Relaxed point defects in AgCuGa2Te2Se2 (C2)

Each is one defect in a periodic cell, named by the atoms that it adds and removes. Nearby atoms may have rearranged, and its site needn't be the most stable one. Unless it was free, the lattice is the bulk crystal's, which may come from another functional.

One Cu vacancy (Ag12Cu11Ga24Se24Te24, charge -1), relaxed in r2SCAN+rVV10:
95
Lattice="0.16 -5.78 12.7114 -8.38 11.56 -0.0307 -8.38 -11.56 -0.0307" pbc="T T T"
Ga -12.626 -0.013 -0.023
Ga -4.189 0.037 -0.014
Te -14.642 1.644 -0.003
Te -6.266 1.611 0.049
Te -10.436 7.392 0.016
Ag -8.401 -0.118 0.055
Te -10.39 -4.018 0.173
Se -12.58 -1.487 1.877
Se -8.375 4.361 1.94
Se -8.369 -7.15 1.953
Se -4.137 -1.392 1.966
Ga -10.449 -8.46 2.088
Cu -6.27 -8.395 2.09
Ga -14.664 -2.68 2.06
Ga -6.23 -2.68 2.1
Cu -2.063 -2.65 2.103
Ga -10.446 3.02 2.07
Cu -6.244 3.161 2.09
Se -12.516 4.364 2.205
Se -4.147 4.41 2.235
Se -8.374 10.172 2.22
Se -8.31 -1.48 2.277
Te -10.525 -4.008 3.981
Te -6.257 -9.939 4.136
Ag -12.521 -0.122 4.088
Ga -8.33 -11.517 4.199
Ga -4.149 -5.761 4.216
Ga -12.466 -5.699 4.188
Ag -8.458 -5.749 4.204
Te -14.588 -4.167 4.223
Te -2.095 -4.156 4.166
Ag -4.134 -0.052 4.224
Ga -8.277 -0.009 4.181
Te -10.367 1.575 4.248
Te -6.264 1.647 4.154
Ag -8.343 5.705 4.194
Te -10.376 -9.912 4.269
Te -6.202 -4.174 4.261
Se -8.308 -12.954 6.18
Se -12.493 -7.157 6.163
Se -4.11 -7.199 6.191
Se -8.302 -1.408 6.194
Ga -6.21 -8.497 6.318
Cu -10.386 -8.389 6.331
Ga -10.38 -2.763 6.25
Ga -2.01 -2.712 6.346
Cu -14.574 -2.633 6.269
Cu -6.198 -2.648 6.316
Cu -10.383 3.12 6.286
Ga -6.185 3.076 6.333
Se -8.279 -7.153 6.445
Se -12.462 -1.403 6.418
Se -4.095 -1.402 6.481
Se -8.284 4.372 6.464
Te -14.616 -4.137 8.345
Ag -8.289 -11.607 8.432
Te -10.421 -9.912 8.389
Ag -4.095 -5.851 8.44
Ag -12.476 -5.829 8.424
Te -6.226 -4.151 8.393
Ag -8.288 -0.074 8.443
Ga -12.472 0.015 8.396
Te -10.42 1.626 8.368
Ga -8.277 5.808 8.442
Te -6.139 -9.925 8.51
Ga -8.28 -5.763 8.457
Te -10.324 -4.153 8.472
Te -1.956 -4.152 8.532
Ga -4.077 0.031 8.464
Te -6.142 1.62 8.507
Se -8.274 -7.178 10.439
Se -12.449 -1.409 10.387
Se -8.255 4.373 10.422
Ga -14.546 -2.702 10.533
Se -4.072 -1.38 10.459
Ga -10.351 -8.538 10.623
Cu -6.164 -8.407 10.578
Cu -10.348 -2.66 10.552
Ga -6.147 -2.72 10.582
Cu -1.963 -2.612 10.581
Ga -10.345 3.065 10.552
Cu -6.15 3.131 10.574
Se -8.241 -12.934 10.702
Se -12.429 -7.182 10.669
Se -4.045 -7.176 10.715
Se -8.241 -1.418 10.701
Te -6.16 -9.933 12.637
Te -10.384 -4.197 12.6
Te -1.988 -4.129 12.646
Ag -12.423 -0.077 12.648
Te -6.162 1.614 12.637
Ag -12.301 -11.534 12.656
Ga -8.275 -11.477 12.679
Ga -8.212 0.021 12.674
Ag -8.24 5.729 12.665

One Ag vacancy (Ag11Cu12Ga24Se24Te24, charge -1), relaxed in r2SCAN+rVV10:
95
Lattice="0.16 -5.78 12.7114 -8.38 11.56 -0.0307 -8.38 -11.56 -0.0307" pbc="T T T"
Te -10.432 -4.163 0.027
Ga -12.674 0.051 -0.03
Te -14.874 1.436 -0.029
Te -6.197 1.595 0.037
Te -10.425 7.416 0.022
Se -8.358 -7.201 1.945
Se -12.57 -1.416 1.931
Se -8.359 4.358 1.942
Ga -10.427 -8.573 2.012
Cu -6.262 -8.509 1.975
Se -4.149 -1.411 1.95
Ga -14.704 -2.676 2.071
Ga -6.229 -2.717 2.083
Cu -10.449 -2.626 2.075
Cu -1.971 -2.571 2.097
Ga -10.446 3.046 2.064
Cu -6.243 3.126 2.087
Se -8.307 10.299 2.102
Se -8.325 -1.408 2.217
Se -12.546 4.333 2.187
Se -4.124 4.341 2.218
Te -6.291 -9.936 4.129
Te -10.47 -4.16 4.127
Te -2.078 -4.138 4.14
Ga -8.33 -11.579 4.173
Ag -8.331 -5.854 4.187
Ga -12.521 -5.775 4.164
Ga -4.122 -5.768 4.189
Te -14.578 -4.165 4.229
Ag -12.537 -0.072 4.187
Ag -4.115 -0.073 4.21
Ga -8.321 0.019 4.197
Te -6.265 1.614 4.155
Ag -8.341 5.705 4.198
Te -10.36 -9.937 4.258
Te -6.182 -4.167 4.265
Te -10.382 1.611 4.254
Se -8.311 -12.977 6.18
Se -12.506 -7.187 6.166
Se -4.114 -7.187 6.188
Se -8.308 -1.415 6.18
Ga -6.197 -8.515 6.311
Cu -10.394 -8.419 6.31
Ga -10.396 -2.732 6.315
Cu -14.58 -2.649 6.296
Cu -6.195 -2.643 6.322
Ga -6.205 3.043 6.346
Cu -10.389 3.133 6.315
Ga -2.012 -2.743 6.36
Se -8.28 -7.188 6.463
Se -12.472 -1.408 6.453
Se -4.092 -1.404 6.488
Se -8.281 4.365 6.468
Ag -8.284 -11.634 8.444
Te -10.423 -9.937 8.378
Ag -12.497 -5.855 8.435
Ga -8.273 -5.764 8.446
Te -14.623 -4.15 8.361
Te -6.222 -4.16 8.389
Ag -8.279 -0.076 8.441
Te -10.412 1.622 8.388
Te -6.135 -9.945 8.506
Ag -4.083 -5.857 8.453
Te -10.339 -4.175 8.494
Te -1.937 -4.169 8.544
Ga -12.461 0.006 8.452
Ga -4.092 0.01 8.489
Te -6.15 1.63 8.549
Ga -8.267 5.762 8.481
Se -8.263 -7.19 10.427
Se -12.464 -1.436 10.429
Se -4.043 -1.446 10.463
Ga -10.362 -8.493 10.563
Cu -6.144 -8.412 10.559
Ga -14.548 -2.782 10.605
Cu -10.343 -2.65 10.552
Ga -6.144 -2.728 10.584
Ga -10.28 3.107 10.553
Cu -6.252 3.214 10.581
Se -8.295 4.521 10.552
Se -8.241 -12.984 10.698
Se -12.447 -7.192 10.701
Se -4.029 -7.194 10.718
Cu -1.962 -2.744 10.698
Se -8.23 -1.42 10.706
Te -6.174 -9.94 12.614
Te -10.406 -4.18 12.604
Te -6.181 1.64 12.627
Ga -8.221 -11.555 12.675
Ag -8.225 -5.817 12.673
Ga -3.925 -5.729 12.679
Te -1.722 -4.351 12.672
Ag -12.398 -0.056 12.66
Ag -4.056 -0.055 12.693
Ga -8.222 0.029 12.679
